Relaxed structures: PtSTe on HfS3

In the stack, the two sheets are strained by up to about 3% to share a cell.

The stack (Hf16Pt12S60Te12), relaxed in r2SCAN+rVV10:
100
Lattice="7.3474 0 0 3.6737 19.9805 0 0 0 26.1312" pbc="T T F"
S 0.918 0.784 7.016
S 4.592 0.784 7.016
S 0.916 2.853 7.011
S 4.59 2.853 7.011
S 4.591 5.778 7.016
S 8.265 5.778 7.016
S 4.59 7.848 7.011
S 8.264 7.848 7.011
S 4.591 10.774 7.016
S 8.265 10.774 7.016
S 4.59 12.843 7.011
S 8.264 12.843 7.011
S 4.592 15.769 7.016
S 8.265 15.769 7.016
S 4.59 17.838 7.011
S 8.263 17.838 7.011
Hf 2.755 1.82 8.542
Hf 6.429 1.82 8.542
Hf 2.755 6.816 8.542
Hf 6.429 6.815 8.542
Hf 2.755 11.811 8.541
Hf 6.429 11.811 8.541
Hf 6.429 16.805 8.541
Hf 10.102 16.805 8.541
S 2.755 4.317 9.492
S 6.429 4.317 9.492
S 2.756 9.314 9.486
S 6.43 9.314 9.486
S 2.757 14.307 9.489
S 6.431 14.307 9.489
S 6.43 19.303 9.488
S 10.103 19.303 9.488
S 0.918 1.82 10.385
S 4.592 1.82 10.385
S 4.592 6.814 10.383
S 8.265 6.814 10.383
S 4.591 11.811 10.385
S 8.265 11.811 10.385
S 4.591 16.804 10.383
S 8.265 16.804 10.383
Hf 0.916 4.317 11.33
Hf 4.59 4.317 11.33
Hf 4.594 9.315 11.322
Hf 8.268 9.315 11.322
Hf 4.596 14.306 11.327
Hf 8.269 14.306 11.327
Hf 4.592 19.301 11.324
Hf 8.266 19.301 11.324
S 2.769 8.275 12.839
S 6.443 8.275 12.839
S 6.436 15.347 12.849
S 10.109 15.347 12.849
S 2.764 0.356 12.853
S 6.438 0.356 12.853
S 2.756 3.287 12.875
S 6.429 3.287 12.875
S 2.748 5.356 12.861
S 6.422 5.356 12.861
S 2.746 10.344 12.867
S 6.419 10.344 12.867
S 2.756 13.278 12.874
S 6.43 13.278 12.874
S 6.417 18.268 12.859
S 10.091 18.268 12.859
Te 2.143 1.316 16.481
Te 5.817 1.316 16.481
Te 3.988 4.642 16.477
Te 7.662 4.642 16.477
Te 2.141 7.973 16.485
Te 5.815 7.973 16.485
Te 3.989 11.305 16.476
Te 7.663 11.305 16.476
Te 5.814 14.633 16.485
Te 9.488 14.633 16.485
Te 3.991 17.963 16.477
Te 7.664 17.963 16.477
Pt 0.31 0.163 17.922
Pt 3.984 0.163 17.922
Pt 2.147 3.495 17.921
Pt 5.821 3.495 17.921
Pt 3.982 6.822 17.923
Pt 7.655 6.822 17.923
Pt 2.15 10.155 17.921
Pt 5.824 10.155 17.921
Pt 3.98 13.483 17.923
Pt 7.654 13.483 17.923
Pt 5.823 16.815 17.921
Pt 9.497 16.815 17.921
S 3.985 2.364 19.128
S 7.659 2.364 19.128
S 2.144 5.691 19.131
S 5.817 5.691 19.131
S 3.988 9.023 19.13
S 7.661 9.023 19.13
S 5.818 12.353 19.129
S 9.491 12.353 19.129
S 3.986 15.682 19.13
S 7.66 15.682 19.13
S 5.82 19.013 19.129
S 9.494 19.013 19.129
